Relaxed structures from a DFT study of interstitial He at the antiphase boundary on (110) in AlAs (F-43m)

They can include metastable forms and reference structures, such as a clean host or a free molecule. Learned potentials proposed many of the starting structures, and made any amorphous part.

A guest at one site (Al108As108He), relaxed in r2SCAN:
217
Lattice="0 11.3577 0 -12.0466 0 0 0 0 36.3408" pbc="T T T"
Al -10.039 3.061 0.889
Al -6.025 3.059 0.901
Al -2.007 3.059 0.9
As -8.032 4.478 0.887
As -4.016 4.476 0.888
As -0.001 4.478 0.886
Al -10.039 8.732 0.906
Al -6.022 8.734 0.899
Al -2.01 8.734 0.9
As -0.002 10.15 0.883
As -8.03 10.15 0.883
As -4.016 10.155 0.885
Al -8.026 0.214 2.881
Al -4.016 0.228 2.878
Al -0.006 0.213 2.881
As -10.04 1.621 2.891
As -6.025 1.64 2.92
As -2.007 1.64 2.919
Al -8.03 5.897 2.89
Al -4.016 5.9 2.887
Al -0.003 5.897 2.89
As -10.039 7.314 2.926
As -6.023 7.318 2.921
As -2.009 7.318 2.921
Al -10.039 3.051 4.884
Al -6.024 3.083 4.925
Al -2.007 3.083 4.924
As -8.029 4.483 4.88
As -4.016 4.486 4.88
As -0.003 4.484 4.88
Al -10.04 8.752 4.936
Al -6.019 8.772 4.916
Al -2.014 8.772 4.916
As -12.045 10.164 4.878
As -8.034 10.163 4.878
As -4.016 10.179 4.873
As -10.039 1.528 6.888
As -6.024 1.548 6.891
As -2.007 1.548 6.891
As -10.04 7.221 6.901
As -6 7.253 6.887
As -2.034 7.254 6.887
Al -8.028 0.081 6.985
Al -4.015 0.09 6.983
Al -0.003 0.081 6.985
He -10.04 4.356 6.962
Al -7.982 5.792 6.989
Al -4.016 5.765 6.983
Al -0.052 5.792 6.989
Al -8.01 4.182 8.976
Al -4.017 4.176 8.967
Al -0.025 4.182 8.976
Al -8.029 9.856 8.969
Al -4.016 9.864 8.971
Al -0.002 9.856 8.969
As -10.04 2.712 9.066
As -6.017 2.709 9.062
As -2.017 2.709 9.063
As -10.039 8.4 9.06
As -6.019 8.401 9.064
As -2.012 8.401 9.064
Al -10.04 1.183 11.025
Al -6.023 1.18 11.027
Al -2.009 1.18 11.027
Al -10.039 6.864 11.022
Al -6.022 6.861 11.024
Al -2.009 6.861 11.024
As -8.03 5.458 11.078
As -4.016 5.455 11.071
As 0 5.458 11.078
As -8.032 11.135 11.072
As -4.016 11.135 11.078
As 0 11.135 11.072
As -10.039 2.624 13.03
As -6.024 2.625 13.029
As -2.008 2.625 13.029
As -10.039 8.302 13.029
As -6.024 8.303 13.029
As -2.008 8.303 13.029
Al -8.032 4.041 13.068
Al -4.016 4.041 13.064
Al 0 4.041 13.068
Al -8.032 9.72 13.064
Al -4.016 9.718 13.067
Al 0 9.72 13.064
Al -10.039 1.203 15.048
Al -6.024 1.203 15.048
Al -2.008 1.204 15.048
Al -10.039 6.883 15.048
Al -6.024 6.882 15.048
Al -2.008 6.882 15.047
As -8.032 5.464 15.065
As -4.016 5.464 15.062
As 0 5.464 15.065
As -8.031 11.143 15.063
As -4.016 11.143 15.063
As -0.001 11.143 15.062
As -10.039 2.622 17.063
As -6.024 2.623 17.063
As -2.008 2.623 17.063
Al -8.032 4.043 17.064
Al -4.016 4.043 17.062
Al 0 4.043 17.064
As -10.039 8.302 17.063
As -6.024 8.302 17.062
As -2.008 8.302 17.062
Al -8.031 9.722 17.062
Al -4.016 9.722 17.063
Al -0.001 9.722 17.062
Al -10.039 1.203 19.077
Al -6.024 1.203 19.077
Al -2.008 1.203 19.077
As -8.032 5.464 19.063
As -4.016 5.464 19.062
As -0.001 5.464 19.063
Al -10.039 6.882 19.077
Al -6.024 6.882 19.077
Al -2.008 6.882 19.077
As -8.031 11.142 19.062
As -4.016 11.143 19.062
As -0.001 11.142 19.062
As -10.039 2.623 21.096
As -6.024 2.623 21.096
As -2.008 2.623 21.096
Al -8.032 4.04 21.06
Al -4.016 4.04 21.06
Al 0 4.04 21.06
As -10.039 8.302 21.096
As -6.024 8.302 21.096
As -2.008 8.302 21.096
Al -8.031 9.719 21.06
Al -4.016 9.719 21.06
Al -0.001 9.719 21.06
Al -10.04 1.181 23.1
Al -6.024 1.181 23.1
Al -2.008 1.181 23.1
As -8.032 5.455 23.052
As -4.016 5.455 23.052
As -0.001 5.455 23.052
Al -10.04 6.86 23.1
Al -6.024 6.86 23.1
Al -2.008 6.86 23.1
As -8.032 11.134 23.052
As -4.016 11.134 23.052
As -0.001 11.134 23.052
As -10.039 2.715 25.062
As -6.024 2.715 25.063
As -2.008 2.715 25.063
As -10.039 8.394 25.063
As -6.024 8.394 25.062
As -2.008 8.394 25.062
Al -8.032 4.175 25.154
Al -4.016 4.175 25.154
Al 0 4.175 25.154
Al -8.031 9.854 25.154
Al -4.016 9.854 25.154
Al 0 9.854 25.154
Al -8.032 0.084 27.135
Al -4.016 0.085 27.135
Al -0.001 0.084 27.135
Al -8.032 5.763 27.135
Al -4.016 5.763 27.135
Al -0.001 5.763 27.135
As -10.039 1.544 27.226
As -6.024 1.544 27.227
As -2.008 1.544 27.227
As -10.039 7.223 27.227
As -6.024 7.223 27.226
As -2.008 7.223 27.226
Al -10.039 3.079 29.187
Al -6.024 3.078 29.189
Al -2.008 3.078 29.189
As -8.032 4.483 29.237
As -4.016 4.483 29.237
As -0.001 4.483 29.237
Al -10.039 8.757 29.189
Al -6.024 8.757 29.189
Al -2.009 8.757 29.189
As -8.032 10.162 29.237
As -4.016 10.162 29.237
As -0.001 10.162 29.237
Al -8.032 0.219 31.229
Al -4.016 0.22 31.229
Al -0.001 0.219 31.229
As -10.039 1.636 31.19
As -6.024 1.636 31.193
As -2.008 1.636 31.193
Al -8.032 5.899 31.229
Al -4.016 5.898 31.229
Al -0.001 5.899 31.229
As -10.039 7.315 31.194
As -6.024 7.315 31.193
As -2.009 7.315 31.193
Al -10.039 3.057 33.208
Al -6.024 3.056 33.212
Al -2.008 3.057 33.212
As -8.032 4.475 33.227
As -4.016 4.474 33.227
As -0.001 4.475 33.227
Al -10.039 8.736 33.213
Al -6.023 8.736 33.211
Al -2.009 8.736 33.212
As -8.031 10.154 33.227
As -4.016 10.155 33.227
As -0.001 10.154 33.227
Al -8.031 0.216 35.226
Al -4.016 0.217 35.226
Al -0.001 0.216 35.227
As -10.039 1.637 35.221
As -6.024 1.638 35.227
As -2.008 1.638 35.227
Al -8.032 5.897 35.227
Al -4.016 5.894 35.227
Al -0.001 5.897 35.226
As -10.039 7.317 35.228
As -6.023 7.315 35.225
As -2.009 7.315 35.226

A guest at one site (Al108As108He), relaxed in r2SCAN:
217
Lattice="0 11.3577 0 -12.0466 0 0 0 0 36.3408" pbc="T T T"
Al -10.039 3.059 0.901
Al -6.024 3.056 0.901
Al -2.009 3.059 0.9
As -8.03 4.475 0.886
As -4.018 4.475 0.886
As -0.001 4.477 0.887
Al -10.039 8.735 0.901
Al -6.024 8.735 0.903
Al -2.009 8.735 0.901
As -8.032 10.154 0.887
As -4.016 10.154 0.887
As -0.001 10.152 0.875
Al -8.033 0.223 2.883
Al -4.014 0.222 2.883
Al -0.001 0.227 2.863
As -10.039 1.641 2.92
As -6.024 1.637 2.921
As -2.009 1.641 2.919
Al -8.03 5.895 2.886
Al -4.018 5.895 2.886
Al -0.001 5.895 2.889
As -10.038 7.311 2.918
As -6.024 7.316 2.924
As -2.01 7.311 2.918
As -0.001 10.147 4.833
Al -10.04 3.072 4.934
Al -6.024 3.077 4.928
Al -2.008 3.072 4.934
As -8.032 4.48 4.879
As -4.016 4.481 4.879
As -0.001 4.479 4.881
Al -10.033 8.752 4.921
Al -6.024 8.771 4.92
Al -2.015 8.752 4.921
As -8.035 10.17 4.877
As -4.013 10.17 4.878
Al -0.001 0.029 6.937
As -10.041 1.547 6.902
As -6.025 1.545 6.892
As -2.008 1.547 6.902
As -10.037 7.221 6.887
As -6.024 7.245 6.882
As -2.01 7.221 6.887
Al -8.035 0.09 6.983
Al -4.014 0.09 6.984
Al -8.02 5.776 6.972
Al -4.028 5.776 6.973
Al 0 5.765 6.981
He -0.001 1.276 8.935
Al -7.999 4.205 8.963
Al -4.051 4.204 8.962
Al -0.001 4.194 8.974
Al -0.002 9.811 8.95
Al -8.035 9.857 8.964
Al -4.015 9.856 8.964
As -6.025 2.712 9.058
As -9.993 2.761 9.062
As -2.056 2.761 9.062
As -10.03 8.378 9.059
As -6.025 8.4 9.057
As -2.019 8.378 9.06
Al -10.03 1.191 11.027
Al -6.023 1.18 11.023
Al -2.016 1.191 11.027
Al -10.034 6.857 11.028
Al -6.024 6.871 11.027
Al -2.014 6.857 11.028
As -8.024 5.459 11.079
As -4.024 5.458 11.078
As -0.001 5.462 11.081
As -8.03 11.133 11.071
As -4.016 11.134 11.07
As 0 11.118 11.07
As -10.039 2.625 13.035
As -6.024 2.62 13.03
As -2.009 2.625 13.035
As -10.038 8.302 13.03
As -6.024 8.308 13.032
As -2.011 8.302 13.03
Al -8.029 4.039 13.067
Al -4.019 4.039 13.067
Al -0.001 4.041 13.068
Al -8.033 9.722 13.066
Al -4.016 9.722 13.066
Al -0.001 9.716 13.065
Al -6.024 1.202 15.05
Al -10.039 6.881 15.048
Al -6.024 6.883 15.048
Al -2.009 6.881 15.049
Al -10.04 1.203 15.051
Al -2.008 1.203 15.052
As -8.03 5.464 15.064
As -4.017 5.464 15.064
As -0.001 5.464 15.065
As -8.033 11.143 15.065
As -4.016 11.143 15.065
As -0.001 11.141 15.063
As -10.04 2.623 17.065
As -6.024 2.622 17.064
As -2.008 2.623 17.065
Al -8.032 4.043 17.064
Al -4.017 4.043 17.064
Al -0.001 4.044 17.065
As -10.039 8.301 17.063
As -6.024 8.302 17.064
As -2.009 8.301 17.063
Al -8.032 9.722 17.063
Al -4.016 9.722 17.064
Al -0.001 9.721 17.063
Al -10.04 1.203 19.079
Al -6.024 1.203 19.078
Al -2.008 1.203 19.079
As -8.032 5.464 19.063
As -4.016 5.464 19.063
As -0.001 5.464 19.064
Al -10.039 6.882 19.078
Al -6.024 6.882 19.078
Al -2.009 6.882 19.078
As -8.032 11.142 19.063
As -4.016 11.142 19.063
As -0.001 11.142 19.062
As -10.04 2.623 21.097
As -6.024 2.623 21.097
As -2.008 2.624 21.097
Al -8.032 4.04 21.061
Al -4.016 4.04 21.061
Al -0.001 4.04 21.061
As -10.039 8.302 21.097
As -6.024 8.302 21.097
As -2.009 8.302 21.097
Al -8.032 9.719 21.061
Al -4.016 9.719 21.061
Al -0.001 9.719 21.06
Al -10.04 1.181 23.101
Al -6.024 1.182 23.101
Al -2.009 1.181 23.101
As -8.032 5.456 23.053
As -4.016 5.456 23.053
As -0.001 5.456 23.053
Al -10.04 6.86 23.101
Al -6.024 6.86 23.101
Al -2.009 6.86 23.101
As -8.032 11.134 23.053
As -4.016 11.134 23.053
As -0.001 11.134 23.052
As -10.039 2.716 25.063
As -6.024 2.716 25.063
As -2.008 2.716 25.063
As -10.039 8.394 25.063
As -6.024 8.395 25.063
As -2.008 8.394 25.063
Al -8.032 4.175 25.155
Al -4.016 4.175 25.155
Al -0.001 4.175 25.155
Al -8.032 9.854 25.155
Al -4.016 9.854 25.155
Al -0.001 9.854 25.154
Al -8.032 0.085 27.136
Al -4.016 0.085 27.136
Al -0.001 0.085 27.134
Al -8.032 5.763 27.136
Al -4.016 5.763 27.135
Al -0.001 5.763 27.136
As -10.04 1.544 27.227
As -6.024 1.544 27.227
As -2.008 1.544 27.227
As -10.04 7.223 27.227
As -6.024 7.223 27.227
As -2.009 7.223 27.227
Al -10.039 3.079 29.189
Al -6.024 3.078 29.19
Al -2.009 3.079 29.189
As -8.032 4.483 29.238
As -4.016 4.483 29.238
As -0.001 4.483 29.238
Al -10.04 8.757 29.189
Al -6.024 8.757 29.19
Al -2.009 8.757 29.189
As -8.032 10.162 29.238
As -4.016 10.162 29.238
As -0.001 10.162 29.236
Al -8.032 0.22 31.23
Al -4.016 0.22 31.23
Al -0.001 0.22 31.227
As -10.039 1.637 31.194
As -6.024 1.636 31.194
As -2.009 1.637 31.193
Al -8.032 5.898 31.23
Al -4.017 5.898 31.23
Al -0.001 5.898 31.23
As -10.039 7.315 31.193
As -6.024 7.315 31.194
As -2.009 7.315 31.193
Al -10.039 3.057 33.213
Al -6.024 3.056 33.213
Al -2.009 3.057 33.212
As -8.031 4.475 33.228
As -4.017 4.475 33.228
As -0.001 4.475 33.228
Al -10.039 8.736 33.212
Al -6.024 8.736 33.213
Al -2.009 8.736 33.212
As -8.032 10.154 33.228
As -4.016 10.154 33.228
As -0.001 10.154 33.223
Al -8.032 0.216 35.228
Al -4.016 0.216 35.228
Al -0.001 0.218 35.22
As -10.039 1.638 35.227
As -6.024 1.636 35.227
As -2.009 1.638 35.227
Al -8.031 5.896 35.227
Al -4.017 5.896 35.227
Al -0.001 5.896 35.227
As -10.039 7.316 35.226
As -6.024 7.317 35.228
As -2.009 7.316 35.226

A guest at one site (Al108As108He), relaxed in r2SCAN:
217
Lattice="0 11.3577 0 -12.0466 0 0 0 0 36.3408" pbc="T T T"
Al -10.04 3.055 0.907
Al -6.024 3.055 0.907
Al -2.009 3.055 0.907
As -8.032 4.473 0.892
As -4.016 4.474 0.892
As -0.001 4.473 0.892
Al -10.04 8.734 0.905
Al -6.024 8.734 0.907
Al -2.009 8.734 0.907
As -8.032 10.152 0.892
As -4.016 10.152 0.892
As -0.001 10.152 0.892
Al -8.032 0.217 2.89
Al -4.016 0.217 2.89
Al -0.001 0.217 2.89
As -10.04 1.634 2.926
As -6.024 1.634 2.926
As -2.009 1.634 2.925
Al -8.032 5.896 2.889
Al -4.016 5.897 2.89
Al -0.001 5.896 2.889
As -10.04 7.313 2.923
As -6.024 7.313 2.926
As -2.008 7.313 2.926
Al -10.04 3.075 4.931
Al -6.023 3.077 4.929
Al -2.009 3.077 4.929
As -8.032 4.48 4.88
As -4.016 4.482 4.881
As 0 4.48 4.88
Al -10.04 8.756 4.925
Al -6.024 8.754 4.931
Al -2.008 8.754 4.93
As -8.031 10.16 4.882
As -4.016 10.159 4.881
As -0.001 10.16 4.882
As -10.04 1.543 6.896
As -6.022 1.542 6.891
As -2.011 1.542 6.891
As -10.04 7.219 6.884
As -6.024 7.219 6.892
As -2.008 7.219 6.892
Al -8.03 0.085 6.982
Al -4.016 0.081 6.984
Al -0.003 0.085 6.982
Al -8.032 5.759 6.983
Al -4.016 5.759 6.986
Al -0.001 5.759 6.983
Al -8.029 4.172 8.966
Al -4.016 4.171 8.968
Al -0.002 4.172 8.966
As -10.039 8.407 9.035
Al -4.016 9.848 8.963
Al -8.023 9.857 8.963
Al -0.009 9.857 8.963
As -10.039 2.713 9.061
As -6.023 2.71 9.057
As -2.009 2.71 9.057
As -6.022 8.389 9.057
As -2.009 8.389 9.057
Al -10.039 1.175 11.025
Al -6.02 1.17 11.015
Al -2.011 1.17 11.015
Al -10.039 6.881 10.986
Al -6.023 6.854 11.021
Al -2.009 6.855 11.021
As -8.024 5.449 11.065
As -4.016 5.45 11.072
As -0.008 5.449 11.065
As -8.03 11.128 11.07
As -4.016 11.12 11.068
As -0.001 11.128 11.07
As -10.039 2.608 13.031
As -6.004 2.599 13.03
As -2.027 2.599 13.03
As -10.039 8.306 13.032
As -6.025 8.294 13.03
As -2.006 8.295 13.03
Al -7.996 4.01 13.065
Al -4.016 4.039 13.066
Al -0.035 4.01 13.065
He -10.039 5.462 13.057
Al -8.032 9.716 13.065
Al -4.016 9.708 13.065
Al 0.001 9.716 13.065
Al -10.039 1.195 15.051
Al -6.02 1.191 15.058
Al -2.011 1.191 15.058
As -8.025 5.458 15.072
As -4.016 5.458 15.066
As -0.006 5.458 15.072
Al -10.039 6.904 15.09
Al -6.023 6.876 15.053
Al -2.008 6.876 15.053
As -8.03 11.136 15.067
As -4.016 11.128 15.068
As -0.001 11.136 15.068
As -10.039 2.619 17.065
As -6.022 2.616 17.069
As -2.009 2.616 17.069
Al -8.028 4.039 17.068
Al -4.015 4.038 17.067
Al -0.003 4.039 17.068
As -10.039 8.314 17.094
As -6.023 8.296 17.069
As -2.008 8.296 17.069
Al -8.024 9.724 17.072
Al -4.015 9.715 17.071
Al -0.007 9.724 17.072
Al -10.039 1.202 19.081
Al -6.021 1.201 19.086
Al -2.01 1.2 19.086
As -8.031 5.458 19.07
As -4.015 5.459 19.067
As 0 5.458 19.07
Al -10.039 6.876 19.094
Al -6.024 6.877 19.084
Al -2.007 6.877 19.084
As -8.03 11.143 19.071
As -4.015 11.138 19.069
As -0.001 11.143 19.071
As -10.039 2.62 21.103
As -6.022 2.621 21.104
As -2.008 2.621 21.104
Al -8.031 4.037 21.068
Al -4.015 4.038 21.067
Al 0 4.037 21.069
As -10.039 8.3 21.108
As -6.023 8.299 21.103
As -2.008 8.299 21.103
Al -8.03 9.716 21.067
Al -4.015 9.715 21.067
Al 0 9.716 21.068
Al -10.039 1.178 23.107
Al -6.023 1.179 23.108
Al -2.008 1.179 23.108
As -8.031 5.453 23.06
As -4.015 5.454 23.059
As 0 5.453 23.06
Al -10.039 6.857 23.111
Al -6.023 6.858 23.108
Al -2.007 6.858 23.108
As -8.031 11.132 23.059
As -4.015 11.131 23.059
As 0 11.132 23.059
As -10.039 2.713 25.069
As -6.023 2.713 25.07
As -2.008 2.713 25.07
As -10.039 8.392 25.071
As -6.023 8.392 25.07
As -2.008 8.392 25.07
Al -8.031 4.172 25.162
Al -4.015 4.173 25.161
Al 0 4.172 25.162
Al -8.031 9.852 25.162
Al -4.015 9.852 25.161
Al 0 9.852 25.162
Al -8.032 0.083 27.142
Al -4.016 0.082 27.142
Al -0.001 0.082 27.142
Al -8.032 5.761 27.142
Al -4.016 5.761 27.142
Al 0 5.761 27.142
As -10.039 1.542 27.234
As -6.024 1.542 27.234
As -2.008 1.542 27.234
As -10.039 7.221 27.235
As -6.024 7.221 27.234
As -2.008 7.221 27.234
Al -10.04 3.076 29.196
Al -6.024 3.076 29.196
Al -2.009 3.076 29.196
As -8.032 4.481 29.245
As -4.016 4.481 29.244
As -0.001 4.481 29.245
Al -10.04 8.755 29.196
Al -6.024 8.755 29.196
Al -2.008 8.755 29.196
As -8.032 10.16 29.244
As -4.016 10.16 29.244
As -0.001 10.16 29.244
Al -8.032 0.218 31.236
Al -4.016 0.218 31.236
Al -0.001 0.218 31.236
As -10.04 1.634 31.2
As -6.024 1.634 31.2
As -2.009 1.634 31.2
Al -8.032 5.897 31.236
Al -4.016 5.897 31.236
Al -0.001 5.897 31.236
As -10.04 7.313 31.2
As -6.024 7.313 31.2
As -2.008 7.313 31.2
Al -10.04 3.055 33.219
Al -6.024 3.055 33.218
Al -2.009 3.055 33.218
As -8.032 4.473 33.234
As -4.016 4.473 33.234
As -0.001 4.473 33.234
Al -10.04 8.734 33.218
Al -6.024 8.734 33.219
Al -2.008 8.734 33.219
As -8.032 10.152 33.234
As -4.016 10.152 33.234
As -0.001 10.152 33.234
Al -8.032 0.215 35.233
Al -4.016 0.215 35.233
Al -0.001 0.215 35.233
As -10.04 1.636 35.233
As -6.024 1.636 35.233
As -2.009 1.636 35.233
Al -8.032 5.894 35.233
Al -4.016 5.894 35.233
Al -0.001 5.894 35.233
As -10.04 7.314 35.232
As -6.024 7.314 35.233
As -2.009 7.314 35.233

A guest at one site (Al108As108He), relaxed in r2SCAN:
217
Lattice="0 11.3577 0 -12.0466 0 0 0 0 36.3408" pbc="T T T"
Al -10.039 3.058 0.901
Al -6.024 3.058 0.901
Al -2.008 3.058 0.901
As -8.032 4.476 0.884
As -4.016 4.476 0.887
As 0 4.476 0.884
Al -10.039 8.737 0.901
Al -6.024 8.737 0.901
Al -2.008 8.737 0.901
As -8.032 10.155 0.886
As -4.016 10.155 0.885
As -0.001 10.155 0.886
Al -8.032 0.221 2.885
Al -4.016 0.222 2.881
Al 0 0.221 2.885
As -10.04 1.638 2.92
As -6.024 1.637 2.92
As -2.008 1.637 2.92
Al -8.032 5.899 2.881
Al -4.016 5.9 2.885
Al 0 5.899 2.881
As -10.039 7.316 2.918
As -6.024 7.316 2.92
As -2.008 7.316 2.92
Al -10.04 3.076 4.927
Al -6.022 3.079 4.925
Al -2.01 3.079 4.925
As -8.031 4.481 4.871
As -4.016 4.485 4.878
As -0.001 4.482 4.871
Al -10.04 8.757 4.924
Al -6.023 8.76 4.922
Al -2.01 8.76 4.922
As -8.032 10.163 4.876
As -4.016 10.163 4.871
As -0.001 10.162 4.876
As -10.039 1.54 6.889
As -6.019 1.539 6.885
As -2.012 1.539 6.885
As -10.039 7.229 6.882
As -6.017 7.231 6.887
As -2.016 7.231 6.887
Al -8.03 0.084 6.98
Al -4.016 0.075 6.978
Al -0.002 0.084 6.98
Al -8.009 5.758 6.972
Al -4.016 5.764 6.982
Al -0.024 5.759 6.973
As -10.04 2.719 9.048
Al -7.982 4.148 8.959
Al -0.051 4.148 8.96
Al -4.017 4.174 8.965
He -10.04 5.583 8.988
Al -4.016 9.849 8.965
Al -8.029 9.859 8.964
Al -0.004 9.859 8.964
As -6 2.686 9.062
As -2.034 2.687 9.062
As -10.039 8.412 9.061
As -6.025 8.392 9.058
As -2.007 8.392 9.058
Al -10.039 1.188 11.013
Al -6.019 1.167 11.032
Al -2.013 1.167 11.032
Al -6.025 6.857 11.024
Al -2.007 6.857 11.024
As -8.029 5.456 11.069
As -4.016 5.453 11.069
As -0.003 5.456 11.069
Al -10.039 6.889 11.065
As -12.045 11.134 11.071
As -8.034 11.134 11.071
As -4.016 11.118 11.076
As -10.04 2.625 13.023
As -6.023 2.621 13.028
As -2.009 2.621 13.028
As -6.025 8.3 13.029
As -2.007 8.3 13.029
Al -8.03 4.042 13.059
Al -4.016 4.039 13.062
Al -0.003 4.042 13.059
As -10.04 8.318 13.057
Al -8.026 9.726 13.068
Al -4.016 9.712 13.07
Al -0.006 9.726 13.068
Al -10.04 1.206 15.043
Al -6.022 1.205 15.049
Al -2.01 1.205 15.049
Al -6.025 6.88 15.048
Al -2.007 6.88 15.048
As -8.032 5.461 15.062
As -4.016 5.463 15.061
As -0.001 5.461 15.062
Al -10.04 6.878 15.06
As -8.03 11.147 15.066
As -4.016 11.142 15.064
As -0.002 11.147 15.065
As -10.04 2.622 17.061
As -6.023 2.624 17.064
As -2.01 2.624 17.064
Al -8.032 4.042 17.063
Al -4.016 4.045 17.063
Al -0.001 4.042 17.063
As -10.04 8.302 17.069
As -6.024 8.301 17.062
As -2.008 8.301 17.062
Al -8.031 9.723 17.063
Al -4.016 9.722 17.063
Al -0.001 9.723 17.063
Al -10.04 1.203 19.077
Al -6.024 1.203 19.078
Al -2.009 1.203 19.078
As -8.032 5.464 19.062
As -4.016 5.465 19.062
As -0.001 5.464 19.062
Al -10.04 6.882 19.082
Al -6.025 6.882 19.078
Al -2.008 6.882 19.078
As -8.032 11.143 19.063
As -4.016 11.142 19.063
As -0.001 11.143 19.063
As -10.04 2.624 21.096
As -6.024 2.624 21.096
As -2.009 2.624 21.096
Al -8.032 4.041 21.06
Al -4.016 4.041 21.06
Al -0.001 4.041 21.06
As -10.04 8.304 21.099
As -6.024 8.303 21.096
As -2.008 8.303 21.096
Al -8.032 9.72 21.061
Al -4.016 9.72 21.061
Al -0.001 9.72 21.061
Al -10.04 1.183 23.1
Al -6.024 1.183 23.101
Al -2.009 1.182 23.101
As -8.032 5.456 23.052
As -4.016 5.456 23.052
As -0.001 5.456 23.052
Al -10.04 6.861 23.102
Al -6.024 6.861 23.101
Al -2.008 6.861 23.101
As -8.032 11.136 23.053
As -4.016 11.135 23.052
As -0.001 11.136 23.053
As -10.04 2.717 25.063
As -6.024 2.717 25.063
As -2.009 2.717 25.063
As -10.04 8.395 25.064
As -6.024 8.395 25.063
As -2.009 8.395 25.063
Al -8.032 4.176 25.155
Al -4.016 4.176 25.155
Al -0.001 4.176 25.155
Al -8.032 9.855 25.155
Al -4.016 9.855 25.155
Al -0.001 9.855 25.155
Al -8.032 0.086 27.135
Al -4.016 0.086 27.135
Al -0.001 0.086 27.135
Al -8.032 5.765 27.135
Al -4.016 5.765 27.135
Al -0.001 5.765 27.135
As -10.04 1.545 27.227
As -6.024 1.545 27.227
As -2.009 1.545 27.227
As -10.04 7.224 27.228
As -6.024 7.224 27.227
As -2.008 7.224 27.227
Al -10.04 3.079 29.189
Al -6.024 3.079 29.189
Al -2.008 3.079 29.189
As -8.032 4.484 29.238
As -4.016 4.484 29.238
As -0.001 4.484 29.238
Al -10.04 8.758 29.189
Al -6.024 8.758 29.189
Al -2.008 8.758 29.189
As -8.032 10.163 29.238
As -4.016 10.163 29.238
As -0.001 10.163 29.238
Al -8.032 0.221 31.23
Al -4.016 0.221 31.229
Al -0.001 0.221 31.23
As -10.039 1.637 31.194
As -6.024 1.638 31.194
As -2.008 1.638 31.194
Al -8.032 5.9 31.229
Al -4.016 5.9 31.23
Al -0.001 5.9 31.229
As -10.039 7.316 31.194
As -6.024 7.316 31.194
As -2.008 7.316 31.194
Al -10.039 3.058 33.212
Al -6.024 3.058 33.212
Al -2.008 3.058 33.213
As -8.032 4.476 33.227
As -4.016 4.476 33.228
As -0.001 4.476 33.227
Al -10.039 8.737 33.212
Al -6.024 8.737 33.212
Al -2.008 8.737 33.212
As -8.032 10.155 33.228
As -4.016 10.155 33.227
As -0.001 10.155 33.228
Al -8.032 0.218 35.227
Al -4.016 0.218 35.227
Al -0.001 0.218 35.227
As -10.039 1.638 35.227
As -6.024 1.639 35.227
As -2.008 1.639 35.227
Al -8.032 5.897 35.226
Al -4.016 5.897 35.228
Al 0 5.897 35.226
As -10.039 7.318 35.226
As -6.024 7.317 35.227
As -2.008 7.317 35.227
